Relaxed point defects in C2ON2 (P63/m)

Each is one defect in a periodic cell, named by the atoms that it adds and removes. Nearby atoms may have rearranged, and its site needn't be the most stable one. Unless it was free, the lattice is the bulk crystal's, which may come from another functional.

Bi in place of one C atom (BiC35N36O18, charge +1), loosely relaxed in r2SCAN+rVV10:
90
Lattice="9.0531 0 -5.3424 -4.5266 7.8403 -5.3424 4.5266 7.8403 5.3424" pbc="T T T"
N 5.258 6.192 -9.347
N 2.67 7.986 -9.299
N 5.676 9.1 -8.782
C 5.49 3.625 -6.695
O 6.302 4.605 -6.704
N 3.722 5.168 -6.671
N 3.37 6.24 -6.657
O 0.619 7.946 -6.692
C 0.299 9.135 -6.706
N 2.533 9.886 -6.658
N 6.797 7.456 -6.554
N 3.622 9.59 -6.602
N 7.308 8.473 -6.53
C 7.642 10.854 -6.503
O 6.442 11.137 -6.481
C 8.365 3.694 -4.431
C 8.854 6.54 -4.352
O 7.406 2.999 -4.173
N 5.885 5.797 -4.18
C 0.35 3.954 -4.121
O 2.617 4.66 -4.071
C 1.418 4.951 -4.109
C -1.414 5.636 -4.111
N -2.696 5.938 -4.064
C 0.921 6.321 -4.103
C -0.472 6.754 -4.104
N 1.827 7.279 -4.057
O -0.822 7.936 -4.056
O 8.353 7.571 -3.985
N 2.606 8.095 -4.01
N 5.647 9.424 -3.999
N 5.27 10.491 -3.981
O 2.591 11.116 -3.992
C 4.879 11.746 -3.963
C 3.446 12.007 -3.981
C 3.127 13.43 -3.984
C 5.457 14.107 -3.964
N 6.378 15.045 -3.959
C 9.709 3.603 -3.889
O 7.152 12.449 -3.91
C 5.951 12.736 -3.942
N 5.033 6.367 -3.754
N 10.085 2.381 -3.576
C 3.434 1.763 -1.363
C 5.788 2.386 -1.365
O 9.802 7.779 -1.363
C 9.424 8.948 -1.37
C 8.037 9.377 -1.374
N 3.786 9.532 -1.371
N 11.648 9.755 -1.423
C 10.371 10.08 -1.384
N 2.518 0.817 -1.333
C 2.978 3.137 -1.331
O 1.769 3.456 -1.302
C 5.501 3.814 -1.345
C 4.062 4.098 -1.329
O 6.365 4.69 -1.331
N 3.713 5.365 -1.276
N 6.298 7.654 -1.318
O 0.826 7.868 -1.31
N 7.115 8.43 -1.347
C 0.484 9.063 -1.271
N 2.698 9.838 -1.346
C 1.422 10.162 -1.308
C 7.538 10.743 -1.348
O 6.346 11.051 -1.321
C 1.093 11.587 -1.273
C 8.617 11.738 -1.347
O 1.947 12.477 -1.314
N 12.545 6.341 -1.219
N 3.429 6.458 -1.226
C -0.911 9.486 -1.185
C -0.338 11.837 -1.181
N -0.71 13.099 -1.199
Bi -0.59 5.148 -0.91
C 3.443 12.053 1.239
C 1.169 6.044 1.261
C 8.593 6.705 1.347
O 8.244 7.889 1.316
N 5.568 9.446 1.298
N 5.252 10.531 1.263
O 2.595 11.156 1.311
C 1.658 4.662 1.422
N 6.378 5.909 1.371
N 5.288 6.207 1.388
N 2.065 7.003 1.413
N 2.701 7.943 1.444
O 2.86 4.437 1.577
N 3.673 9.418 3.885
N 6.287 7.818 4.042

Bi in place of one C atom (BiC35N36O18, charge +3), loosely relaxed in r2SCAN+rVV10:
90
Lattice="9.0531 0 -5.3424 -4.5266 7.8403 -5.3424 4.5266 7.8403 5.3424" pbc="T T T"
O 6.092 4.544 -6.842
N 6.267 7.875 -6.847
C 0.417 9.175 -6.776
N 3.745 9.748 -6.845
N 2.64 9.994 -6.839
C 5.26 3.571 -6.715
N 3.502 5.095 -6.676
N 3.184 6.176 -6.685
O 0.759 7.994 -6.721
N 6.903 8.81 -6.658
C 7.845 9.68 -6.498
O 6.356 11.513 -6.461
C 7.514 11.105 -6.371
Bi 7.788 5.761 -6.301
O 8.095 4.028 -4.82
N 5.859 6.146 -4.449
O 8.735 6.672 -4.284
C 9.16 4.312 -4.203
N 2.584 8.101 -4.164
C 0.875 6.345 -4.07
C -0.518 6.741 -4.064
N 1.779 7.311 -4.122
O -0.916 7.91 -4.087
N -3.431 8.944 -4.137
N 7.029 0.269 -3.988
O 2.599 4.711 -4.047
C 1.395 4.976 -4.028
C 9.53 5.756 -3.978
N -2.729 5.866 -3.969
N 5.649 9.424 -3.99
O 2.556 11.097 -3.982
C 3.413 11.983 -3.952
C 3.101 13.41 -3.969
N 9.74 13.905 -3.962
N 6.323 15.065 -3.962
C 10.25 3.53 -3.852
C 0.36 3.951 -3.947
C -1.433 5.594 -3.892
N 5.241 10.481 -3.939
C 4.85 11.73 -3.9
C 5.919 12.728 -3.876
C 5.434 14.097 -3.94
N 5.02 6.352 -3.752
O 7.116 12.423 -3.825
O 6.403 4.763 -1.599
C 5.885 2.451 -1.499
C 5.554 3.874 -1.512
O 9.703 7.732 -1.494
N 2.65 0.792 -1.426
C 3.541 1.763 -1.431
C 3.046 3.122 -1.372
C 4.112 4.121 -1.422
C 9.29 8.888 -1.402
C 7.892 9.281 -1.366
N 3.53 9.352 -1.38
O 1.844 3.43 -1.251
N 3.691 5.36 -1.329
N 6.119 7.593 -1.286
O 0.281 7.842 -1.335
N 6.976 8.325 -1.328
C 0.142 9.086 -1.261
N 2.44 9.631 -1.308
N 11.501 9.798 -1.345
C 10.202 10.052 -1.35
C 7.352 10.636 -1.294
C 8.4 11.661 -1.318
N 3.216 6.384 -1.225
C 1.186 10.061 -1.228
O 6.157 10.912 -1.24
O 1.96 12.312 -1.189
C 1.022 11.524 -1.134
C -0.365 11.942 -0.955
N -0.606 13.237 -1
N 1.203 2.221 1.324
N 5.262 6.174 1.338
C 8.564 6.689 1.349
O 8.223 7.873 1.284
N 6.356 5.89 1.353
N 5.595 9.443 1.399
N 5.281 10.527 1.399
O 2.612 11.098 1.405
C 3.453 11.998 1.386
N 2.95 7.949 1.629
O 3.552 4.029 1.697
C 2.401 4.395 1.681
C 1.834 5.777 1.704
N 2.481 6.926 1.686
N 6.452 7.764 3.919
N 3.547 9.542 4.03
N 3.695 6.503 4.292

Bi in place of one C atom (BiC35N36O18, charge -1), loosely relaxed in r2SCAN+rVV10:
90
Lattice="9.0531 0 -5.3424 -4.5266 7.8403 -5.3424 4.5266 7.8403 5.3424" pbc="T T T"
N 5.196 6.208 -9.376
O 6.263 4.572 -6.752
N 6.393 7.71 -6.803
C 5.384 3.707 -6.691
N 3.613 5.245 -6.714
N 3.306 6.336 -6.732
N 7.201 8.499 -6.736
C 0.303 8.906 -6.692
C 7.597 10.811 -6.651
O 6.393 11.088 -6.661
O 0.594 7.707 -6.637
N 3.664 9.349 -6.558
N 2.569 9.619 -6.621
N 9.724 1.468 -4.237
N 6.084 5.885 -4.213
N 5.115 6.429 -4.168
O 2.539 4.624 -4.061
N 5.821 9.404 -4.061
C 9.866 3.846 -3.992
C 0.262 3.931 -4.034
C 1.337 4.909 -4.04
C -1.48 5.633 -4.002
N -2.756 5.948 -4.016
C 0.853 6.284 -4.016
C -0.531 6.735 -4.017
N 1.778 7.216 -4.008
O -0.868 7.925 -4.027
N 2.589 8.004 -3.997
N 5.338 10.427 -4.04
O 2.616 10.972 -4.035
C 4.889 11.663 -4.018
C 3.452 11.882 -4.006
O 7.136 12.436 -4.027
C 5.929 12.691 -3.991
C 3.092 13.291 -3.963
N 6.965 0.238 -3.919
C 5.399 14.042 -3.926
N 6.264 15.031 -3.923
O 9.553 8.201 -3.823
O 7.616 3.19 -3.712
C 9.59 6.984 -3.68
C 8.474 4.052 -3.614
Bi 8.425 5.854 -1.976
N 6.578 7.389 -1.596
C 3.044 2.971 -1.499
O 1.862 3.318 -1.527
C 4.166 3.895 -1.544
N 3.918 5.194 -1.543
N 3.887 6.329 -1.543
N 3.752 9.609 -1.525
N 2.504 0.679 -1.374
C 3.467 1.574 -1.405
C 5.827 2.128 -1.36
C 5.557 3.55 -1.399
O 0.808 7.855 -1.444
C 0.455 9.034 -1.373
N 2.658 9.878 -1.439
C 1.374 10.164 -1.356
O 6.203 11.221 -1.362
O 6.451 4.407 -1.274
N 12.283 6.253 -1.333
N 6.763 8.557 -1.343
C -0.945 9.449 -1.325
C 7.803 9.457 -1.326
N 11.43 9.747 -1.336
C 10.172 10.119 -1.268
C 7.386 10.842 -1.336
C 1.032 11.577 -1.314
C -0.401 11.818 -1.285
C 8.483 11.822 -1.345
O 1.872 12.486 -1.323
N -0.824 13.063 -1.305
C 9.167 9.059 -1.206
O 9.556 7.874 -1.014
N 2.766 8.208 0.835
N 2.654 7.059 0.909
N 1.059 2.548 1.135
O 3.086 4.334 1.109
N 5.434 9.41 1.24
C 1.924 4.768 1.261
C 1.668 6.193 1.282
N 5.142 10.502 1.275
O 2.495 11.167 1.33
C 3.358 12.045 1.332
N 6.34 5.76 1.394
N 5.266 6.112 1.408
C 8.522 6.593 1.449
O 8.13 7.76 1.499
N 3.462 9.429 3.919
N 6.182 7.772 3.996

Bi in place of one C atom (BiC35N36O18, atomic moments summing to 0.7 μB), loosely relaxed in r2SCAN+rVV10:
90
Lattice="9.0531 0 -5.3424 -4.5266 7.8403 -5.3424 4.5266 7.8403 5.3424" pbc="T T T"
N 5.253 6.223 -9.357
N 2.635 7.998 -9.296
N 5.588 9.245 -8.931
O 6.301 4.556 -6.789
C 5.476 3.614 -6.711
N 3.713 5.149 -6.671
N 3.426 6.242 -6.67
O 0.709 7.912 -6.712
C 0.372 9.099 -6.729
N 2.598 9.87 -6.688
N 3.685 9.568 -6.633
N 6.784 7.354 -6.487
N 7.066 8.502 -6.544
C 7.595 10.802 -6.539
O 6.405 11.141 -6.509
C 8.328 3.903 -4.458
C 9.042 6.795 -4.303
O 7.419 3.126 -4.219
N 5.886 5.79 -4.151
C 0.337 3.944 -4.086
O 2.603 4.652 -4.058
C 1.402 4.94 -4.088
C -1.429 5.623 -4.113
N -2.708 5.938 -4.07
C 0.909 6.31 -4.111
C -0.486 6.739 -4.128
N 1.816 7.266 -4.079
O -0.833 7.921 -4.121
C 9.703 3.778 -3.975
O 8.625 7.876 -3.952
N 2.594 8.084 -4.046
N 5.666 9.396 -3.983
N 5.292 10.462 -3.977
O 2.612 11.072 -4.02
C 4.898 11.718 -3.964
C 3.464 11.966 -3.989
C 3.136 13.387 -3.975
C 5.459 14.082 -3.951
N 6.368 15.033 -3.95
O 7.163 12.432 -3.897
C 5.961 12.714 -3.936
N 5.044 6.419 -3.794
N 10.071 2.536 -3.702
N 2.586 0.756 -1.357
C 3.504 1.698 -1.387
C 5.849 2.362 -1.394
C 3.026 3.07 -1.366
C 5.539 3.785 -1.364
C 4.1 4.052 -1.355
O 0.737 7.813 -1.413
N 3.692 9.44 -1.367
N 2.603 9.751 -1.357
N 11.64 9.763 -1.366
O 1.823 3.378 -1.349
O 6.396 4.669 -1.337
N 3.73 5.311 -1.29
N 6.293 7.631 -1.294
N 7.113 8.408 -1.296
C 9.421 8.931 -1.294
C 0.365 9.009 -1.322
C 8.028 9.357 -1.302
C 1.336 10.094 -1.332
C 10.356 10.061 -1.345
C 7.523 10.723 -1.308
O 6.325 11.017 -1.299
C 1.051 11.524 -1.295
C 8.59 11.717 -1.323
O 1.917 12.406 -1.334
N 12.518 6.291 -1.202
N 3.389 6.388 -1.225
O 9.792 7.76 -1.247
C -1.008 9.422 -1.223
C -0.372 11.786 -1.206
N -0.734 13.048 -1.204
Bi -0.64 5.543 -0.833
C 3.428 12.041 1.25
C 1.308 6.206 1.332
N 5.562 9.439 1.329
N 5.239 10.522 1.296
O 2.581 11.145 1.3
C 1.699 4.792 1.382
N 6.387 5.863 1.38
N 5.298 6.169 1.395
C 8.593 6.667 1.371
O 8.236 7.85 1.36
O 2.891 4.476 1.513
N 2.262 7.103 1.515
N 2.849 8.081 1.528
N 6.332 7.778 4.018
N 3.68 9.475 3.961

Bi in place of one C atom (BiC35N36O18, charge +2, atomic moments summing to 0.8 μB), loosely relaxed in r2SCAN+rVV10:
90
Lattice="9.0531 0 -5.3424 -4.5266 7.8403 -5.3424 4.5266 7.8403 5.3424" pbc="T T T"
N 5.576 8.982 -9.429
N 5.22 6.112 -9.326
O 6.14 4.608 -6.864
O 0.759 7.968 -6.75
C 0.418 9.151 -6.788
N 3.745 9.712 -6.819
N 2.641 9.96 -6.819
C 5.325 3.644 -6.735
N 3.552 5.152 -6.679
N 3.255 6.24 -6.684
N 6.408 7.667 -6.701
N 6.776 8.796 -6.613
C 7.823 9.609 -6.495
O 6.358 11.465 -6.473
Bi 7.928 5.928 -6.404
C 7.514 11.031 -6.41
O 7.947 4.064 -4.661
N 5.8 6.098 -4.394
O 8.69 6.727 -4.281
N 1.789 7.286 -4.151
O -0.894 7.92 -4.16
N 2.596 8.075 -4.176
C 9.037 4.34 -4.137
O 2.595 4.684 -4.051
C 1.394 4.957 -4.057
C 0.878 6.327 -4.117
C -0.509 6.75 -4.114
N 7.021 0.271 -4.012
N 10.186 2.263 -3.969
C 0.342 3.948 -3.991
C 9.455 5.796 -3.96
N -2.728 5.893 -4.002
O 2.576 11.079 -3.993
C 3.427 11.971 -3.962
C 3.105 13.397 -3.975
C 5.437 14.09 -3.969
N 6.32 15.063 -3.989
C -1.432 5.61 -3.938
N 5.648 9.412 -3.933
N 5.259 10.474 -3.922
C 4.862 11.726 -3.912
C 5.93 12.722 -3.9
C 10.172 3.568 -3.824
O 7.13 12.432 -3.84
N 4.986 6.321 -3.674
C 5.886 2.424 -1.485
C 5.564 3.849 -1.462
O 6.416 4.737 -1.487
O 9.752 7.793 -1.467
N 2.651 0.776 -1.439
C 3.544 1.744 -1.445
C 3.053 3.105 -1.371
C 4.123 4.101 -1.4
O 0.31 7.814 -1.373
C 9.344 8.953 -1.395
N 3.508 9.297 -1.372
C 7.946 9.345 -1.359
O 1.852 3.409 -1.265
N 3.693 5.334 -1.293
N 6.196 7.634 -1.268
N 7.038 8.383 -1.316
C 0.097 9.064 -1.252
N 2.418 9.586 -1.315
N 11.552 9.855 -1.335
C 10.257 10.112 -1.349
C 7.405 10.7 -1.299
C 8.451 11.721 -1.326
N 3.208 6.353 -1.183
C 1.17 10.02 -1.237
O 6.205 10.967 -1.246
C 1.023 11.483 -1.152
O 1.967 12.27 -1.211
C -0.365 11.886 -1.001
N -0.614 13.177 -1.037
C 8.566 6.676 1.332
O 8.216 7.859 1.277
N 6.358 5.869 1.358
N 5.264 6.155 1.353
N 5.576 9.442 1.379
N 5.26 10.525 1.37
O 2.595 11.112 1.393
C 3.437 12.009 1.362
N 2.92 7.953 1.632
O 3.481 4.056 1.653
C 2.323 4.413 1.673
C 1.772 5.8 1.704
N 2.437 6.935 1.68
N 6.445 7.756 3.907
N 3.599 9.598 4.046
N 3.672 6.441 4.264

Bi in place of one C atom (BiC35N36O18, charge +2, atomic moments summing to 0.8 μB), loosely relaxed in HSE06:
90
Lattice="9.0531 0 -5.3424 -4.5266 7.8403 -5.3424 4.5266 7.8403 5.3424" pbc="T T T"
N 5.557 9.016 -9.421
N 5.249 6.117 -9.338
O 6.152 4.612 -6.854
O 0.749 7.983 -6.763
C 0.405 9.159 -6.8
N 3.71 9.719 -6.824
N 2.616 9.97 -6.83
C 5.337 3.655 -6.729
N 3.574 5.162 -6.686
N 3.291 6.244 -6.698
N 6.427 7.647 -6.685
N 6.788 8.77 -6.601
C 7.828 9.58 -6.487
O 6.375 11.431 -6.461
Bi 7.917 5.934 -6.408
C 7.523 10.998 -6.405
O 7.942 4.086 -4.646
N 5.812 6.12 -4.378
O 8.677 6.73 -4.284
O -0.899 7.892 -4.174
N 2.579 8.077 -4.162
C 9.024 4.36 -4.122
O 2.59 4.703 -4.078
C 1.393 4.965 -4.081
C 0.879 6.327 -4.124
C -0.505 6.732 -4.129
N 1.782 7.29 -4.149
N 7.035 0.239 -4
N 10.161 2.286 -3.955
C 0.356 3.951 -4.013
N -2.711 5.881 -4.001
O 2.595 11.084 -4
C 3.438 11.974 -3.968
C 3.113 13.392 -3.979
C 5.432 14.089 -3.963
N 6.317 15.055 -3.98
C -1.418 5.597 -3.929
C 9.439 5.811 -3.948
N 5.63 9.422 -3.947
N 5.259 10.482 -3.933
C 4.867 11.731 -3.919
C 5.922 12.727 -3.9
C 10.149 3.59 -3.805
O 7.117 12.445 -3.837
N 5.011 6.347 -3.654
C 3.538 1.74 -1.456
C 5.864 2.43 -1.499
C 5.543 3.846 -1.47
O 6.387 4.733 -1.49
O 9.762 7.821 -1.458
N 2.643 0.778 -1.448
C 3.049 3.094 -1.379
C 4.108 4.088 -1.407
O 0.31 7.8 -1.373
C 9.356 8.976 -1.386
N 3.489 9.287 -1.367
C 7.965 9.365 -1.364
O 1.854 3.394 -1.275
N 3.683 5.32 -1.303
N 6.235 7.649 -1.284
N 7.061 8.404 -1.328
N 2.409 9.577 -1.313
N 11.551 9.852 -1.309
C 10.262 10.127 -1.335
C 7.431 10.714 -1.303
C 8.47 11.733 -1.328
N 3.226 6.342 -1.195
C 0.097 9.043 -1.25
C 1.16 9.999 -1.233
O 6.236 10.978 -1.249
O 1.946 12.24 -1.203
C 1.01 11.453 -1.148
C -0.37 11.859 -0.993
N -0.615 13.146 -1.027
N 5.289 6.164 1.349
C 8.569 6.666 1.334
O 8.218 7.842 1.28
N 5.27 10.531 1.343
C 3.458 12.007 1.349
N 6.371 5.868 1.353
N 5.572 9.453 1.355
O 2.624 11.111 1.385
N 2.921 7.939 1.636
O 3.445 4.081 1.675
C 2.292 4.432 1.692
C 1.746 5.811 1.719
N 2.421 6.94 1.689
N 6.425 7.779 3.899
N 3.585 9.583 4.081
N 3.676 6.402 4.273

Bi in place of one C atom (BiC35N36O18, charge +1), loosely relaxed in HSE06:
90
Lattice="9.0531 0 -5.3424 -4.5266 7.8403 -5.3424 4.5266 7.8403 5.3424" pbc="T T T"
N 5.278 6.175 -9.339
N 2.672 7.96 -9.317
N 5.719 9.103 -8.811
C 5.493 3.65 -6.662
N 3.738 5.19 -6.667
N 3.42 6.262 -6.659
O 0.636 7.949 -6.723
C 0.318 9.133 -6.734
N 2.545 9.87 -6.672
O 6.308 4.621 -6.639
N 3.62 9.562 -6.602
N 6.58 7.631 -6.458
N 7.266 8.522 -6.469
C 7.658 10.856 -6.496
O 6.465 11.137 -6.478
C 8.373 3.665 -4.425
C 8.824 6.504 -4.365
O 7.425 2.961 -4.171
C 0.355 3.957 -4.115
O 2.608 4.669 -4.089
C 1.413 4.953 -4.113
C -1.405 5.62 -4.086
N 5.871 5.821 -4.125
C 0.914 6.314 -4.1
C -0.471 6.738 -4.086
N 1.816 7.272 -4.059
N -2.684 5.921 -4.045
O 8.315 7.521 -3.986
O -0.822 7.912 -4.032
N 2.587 8.085 -4.017
N 5.611 9.436 -3.992
N 5.259 10.502 -3.984
O 2.602 11.126 -4.014
C 4.878 11.756 -3.975
C 3.45 12.015 -3.999
C 5.939 12.743 -3.95
C 3.13 13.43 -4.004
C 5.449 14.108 -3.977
N 6.374 15.039 -3.975
C 9.705 3.592 -3.865
O 7.135 12.46 -3.912
N 5.03 6.445 -3.773
N 10.092 2.371 -3.585
N 2.54 0.817 -1.373
C 3.461 1.753 -1.387
C 5.806 2.377 -1.391
C 5.518 3.796 -1.378
O 6.378 4.667 -1.38
O 9.8 7.823 -1.364
N 7.127 8.459 -1.359
C 9.423 8.986 -1.366
C 8.043 9.406 -1.376
N 3.762 9.526 -1.363
N 11.634 9.764 -1.407
C 10.365 10.11 -1.36
C 7.553 10.767 -1.353
C 3.008 3.121 -1.342
O 1.808 3.44 -1.297
C 4.086 4.08 -1.347
N 3.741 5.344 -1.297
N 3.456 6.429 -1.25
N 6.333 7.671 -1.339
O 0.809 7.869 -1.288
C 0.473 9.059 -1.254
N 2.681 9.824 -1.342
C 1.41 10.152 -1.304
O 6.368 11.075 -1.335
C 1.091 11.571 -1.281
C 8.625 11.758 -1.338
O 1.941 12.455 -1.33
C -0.907 9.489 -1.155
C -0.331 11.833 -1.19
N -0.697 13.093 -1.216
Bi -0.587 5.116 -0.859
N 6.385 5.907 1.347
C 1.13 6.026 1.291
C 8.592 6.699 1.336
O 8.244 7.877 1.313
N 5.553 9.456 1.279
N 5.253 10.536 1.257
O 2.614 11.15 1.334
C 3.454 12.046 1.257
C 1.641 4.656 1.447
N 5.302 6.199 1.361
N 2.024 6.983 1.433
N 2.714 7.87 1.473
O 2.841 4.451 1.589
N 3.64 9.399 3.888
N 6.292 7.846 3.987
N 3.508 6.327 4.106

Bi in place of one C atom (BiC35N36O18, atomic moments summing to 0.7 μB), loosely relaxed in HSE06:
90
Lattice="9.0531 0 -5.3424 -4.5266 7.8403 -5.3424 4.5266 7.8403 5.3424" pbc="T T T"
N 5.273 6.196 -9.337
N 2.629 7.986 -9.314
N 5.601 9.301 -8.955
O 6.3 4.549 -6.77
C 5.476 3.617 -6.703
N 3.723 5.152 -6.675
N 3.441 6.236 -6.669
O 0.715 7.9 -6.715
C 0.378 9.081 -6.732
N 2.597 9.846 -6.692
N 3.674 9.544 -6.632
C 7.603 10.787 -6.553
N 6.798 7.347 -6.475
N 7.071 8.489 -6.546
O 6.42 11.125 -6.53
C 8.293 3.958 -4.43
C 9.042 6.811 -4.3
O 7.395 3.183 -4.176
C 0.338 3.942 -4.088
O 2.593 4.654 -4.065
C 1.397 4.934 -4.091
C -1.422 5.6 -4.098
N -2.697 5.913 -4.051
N 5.852 5.856 -4.141
C 0.899 6.293 -4.11
C -0.489 6.716 -4.116
N 1.799 7.251 -4.077
O -0.84 7.89 -4.102
C 9.669 3.823 -3.951
N 2.571 8.064 -4.043
N 5.638 9.41 -3.996
N 5.281 10.473 -3.99
O 2.62 11.088 -4.021
C 4.893 11.728 -3.977
C 3.466 11.978 -3.998
C 5.949 12.719 -3.95
C 3.142 13.393 -3.988
C 5.457 14.083 -3.965
N 6.367 15.028 -3.967
O 8.626 7.885 -3.942
O 7.145 12.44 -3.914
N 5.016 6.493 -3.802
N 10.021 2.577 -3.713
N 2.602 0.739 -1.358
C 3.519 1.678 -1.384
C 5.851 2.337 -1.401
C 3.043 3.043 -1.362
C 5.547 3.754 -1.381
C 4.115 4.018 -1.365
O 6.397 4.636 -1.364
O 0.75 7.837 -1.394
N 3.677 9.454 -1.37
N 2.596 9.762 -1.358
O 1.848 3.347 -1.335
N 3.746 5.274 -1.31
N 3.418 6.346 -1.255
N 6.321 7.644 -1.321
O 9.786 7.783 -1.266
N 7.123 8.427 -1.322
C 0.365 9.022 -1.32
C 9.419 8.95 -1.304
C 8.034 9.374 -1.321
N 11.632 9.767 -1.337
C 1.332 10.103 -1.332
C 10.352 10.069 -1.332
C 7.534 10.733 -1.325
O 6.343 11.025 -1.319
C 1.041 11.522 -1.298
C 8.597 11.721 -1.332
O 1.898 12.406 -1.33
N 12.533 6.269 -1.202
C -1.009 9.411 -1.229
C -0.376 11.773 -1.216
N -0.74 13.03 -1.211
Bi -0.633 5.57 -0.793
O 8.242 7.842 1.349
N 5.562 9.449 1.317
N 5.243 10.524 1.289
O 2.599 11.127 1.316
C 3.434 12.025 1.261
C 1.68 4.815 1.418
N 6.397 5.868 1.36
C 1.296 6.226 1.387
N 5.317 6.171 1.368
C 8.598 6.665 1.359
O 2.86 4.485 1.533
N 2.247 7.113 1.548
N 2.921 8.018 1.573
N 6.341 7.781 4.011
N 3.661 9.476 4.002

Bi in place of one C atom (BiC35N36O18, charge -1), loosely relaxed in HSE06:
90
Lattice="9.0531 0 -5.3424 -4.5266 7.8403 -5.3424 4.5266 7.8403 5.3424" pbc="T T T"
N 5.283 6.148 -9.357
N 2.649 8.008 -9.33
C 5.505 3.737 -6.678
O 6.387 4.593 -6.715
N 3.742 5.273 -6.705
N 3.439 6.357 -6.711
O 0.673 7.732 -6.663
N 6.392 7.688 -6.717
N 7.198 8.468 -6.706
C 0.312 8.906 -6.683
C 7.608 10.77 -6.698
O 6.412 11.053 -6.698
N 2.524 9.729 -6.583
N 3.617 9.481 -6.544
N 9.945 2.662 -4.152
N -3.561 9.377 -4.204
C 0.338 3.88 -4.078
O 2.592 4.594 -4.055
C 1.394 4.869 -4.062
N 5.865 5.885 -4.108
O 7.184 12.462 -4.066
C 9.634 3.925 -3.99
C -1.414 5.545 -4.026
N -2.686 5.857 -4.016
C 0.897 6.23 -4.044
N 5.012 6.587 -4.039
C -0.487 6.655 -4.032
N 1.79 7.19 -4.036
O -0.837 7.834 -4.03
N 2.529 8.033 -4.028
O 9.019 8.146 -4.006
N 5.775 9.443 -4.037
N 5.358 10.483 -4.017
O 2.678 11.069 -3.988
C 4.942 11.73 -4.002
C 3.517 11.967 -3.971
C 5.988 12.733 -4.007
C 3.181 13.378 -3.951
C 5.49 14.094 -3.964
N 6.389 15.048 -3.979
O 7.382 3.279 -3.706
C 9.262 6.998 -3.695
C 8.237 4.13 -3.543
Bi 8.311 5.876 -1.934
N 6.567 7.488 -1.571
C 2.96 2.849 -1.473
O 1.768 3.134 -1.511
C 4.021 3.829 -1.475
N 3.684 5.099 -1.505
N 3.442 6.192 -1.543
N 3.745 9.573 -1.468
N 2.542 0.551 -1.378
C 3.455 1.49 -1.385
O 0.799 7.82 -1.45
N 6.834 8.646 -1.36
C 0.446 8.994 -1.394
C -0.944 9.412 -1.356
N 2.653 9.82 -1.421
C 1.371 10.11 -1.377
C 7.515 10.881 -1.364
O 6.345 11.275 -1.393
C 1.035 11.516 -1.357
C -0.393 11.767 -1.354
O 1.872 12.418 -1.351
N -0.784 13.018 -1.377
C 5.769 2.175 -1.294
C 5.425 3.575 -1.311
C 7.909 9.494 -1.35
N 11.523 9.769 -1.299
C 10.272 10.155 -1.267
C 8.611 11.855 -1.348
O 6.245 4.485 -1.164
C 9.268 9.095 -1.249
O 9.672 7.917 -1.115
N 3.041 8.04 0.917
N 2.419 7.098 1.001
O 2.849 4.427 1.103
C 1.426 6.276 1.247
N 5.575 9.39 1.228
N 5.248 10.461 1.245
C 1.695 4.852 1.25
N 5.348 6.13 1.327
O 2.597 11.078 1.309
C 3.44 11.97 1.303
N 6.432 5.846 1.363
C 8.626 6.663 1.418
O 8.256 7.831 1.445
N 3.378 6.24 3.935
N 6.266 7.607 3.977
N 3.533 9.405 3.993

Bi in place of one C atom (BiC35N36O18, charge +3), loosely relaxed in HSE06:
90
Lattice="9.0531 0 -5.3424 -4.5266 7.8403 -5.3424 4.5266 7.8403 5.3424" pbc="T T T"
N 5.263 6.084 -9.322
N 2.623 9.994 -6.853
O 6.063 4.542 -6.793
N 6.172 7.97 -6.825
C 0.416 9.171 -6.786
N 3.719 9.75 -6.848
C 5.238 3.566 -6.699
N 3.488 5.083 -6.692
N 3.194 6.16 -6.714
O 0.762 7.999 -6.726
N 6.899 8.825 -6.651
C 7.861 9.669 -6.489
O 6.379 11.491 -6.478
C 7.533 11.088 -6.387
Bi 7.691 5.831 -6.229
O 8.104 4.075 -4.869
N 5.845 6.206 -4.436
O 8.702 6.673 -4.273
C 9.158 4.343 -4.233
N 2.574 8.095 -4.154
O 2.612 4.73 -4.083
C 0.881 6.339 -4.07
N 1.78 7.306 -4.12
N -3.452 8.995 -4.147
N 7.057 0.227 -3.98
C 0.385 3.958 -3.968
C 1.412 4.981 -4.048
C 9.514 5.78 -3.978
N -2.696 5.852 -3.957
C -0.502 6.731 -4.019
O -0.914 7.888 -4.039
N 5.624 9.427 -3.993
N 5.251 10.487 -3.955
O 2.585 11.095 -4.002
C 3.43 11.983 -3.968
C 3.116 13.401 -3.98
N 6.331 15.05 -3.963
C 10.234 3.571 -3.862
C -1.402 5.579 -3.853
C 4.861 11.733 -3.922
C 5.922 12.725 -3.897
C 5.439 14.089 -3.948
O 7.116 12.431 -3.842
N 5.034 6.379 -3.709
O 6.387 4.752 -1.628
C 5.872 2.448 -1.519
C 5.547 3.862 -1.54
O 9.693 7.749 -1.52
N 2.657 0.78 -1.434
C 3.547 1.748 -1.442
C 3.061 3.103 -1.379
C 4.114 4.101 -1.436
C 9.277 8.896 -1.416
N 3.513 9.316 -1.359
C 7.885 9.28 -1.378
O 1.864 3.402 -1.258
N 3.691 5.335 -1.341
N 6.138 7.584 -1.279
O 0.276 7.832 -1.289
N 6.976 8.324 -1.335
N 2.438 9.614 -1.291
N 11.473 9.795 -1.3
C 10.179 10.054 -1.329
C 7.347 10.627 -1.308
O 6.156 10.897 -1.254
C 8.384 11.651 -1.323
N 3.248 6.363 -1.237
C 0.14 9.071 -1.224
C 1.185 10.035 -1.211
O 1.965 12.271 -1.174
C 1.028 11.492 -1.119
C -0.353 11.92 -0.966
N -0.585 13.212 -1.006
N 1.178 2.262 1.312
N 6.375 5.88 1.35
N 5.292 6.176 1.342
C 8.576 6.673 1.34
O 8.234 7.85 1.283
N 5.61 9.461 1.382
N 5.31 10.539 1.377
O 2.655 11.091 1.431
C 3.485 11.993 1.411
N 2.961 7.952 1.638
O 3.522 4.076 1.697
C 2.374 4.431 1.687
C 1.813 5.806 1.702
N 2.47 6.95 1.69
N 6.443 7.778 3.912
N 3.508 9.53 4.087
N 3.712 6.468 4.291
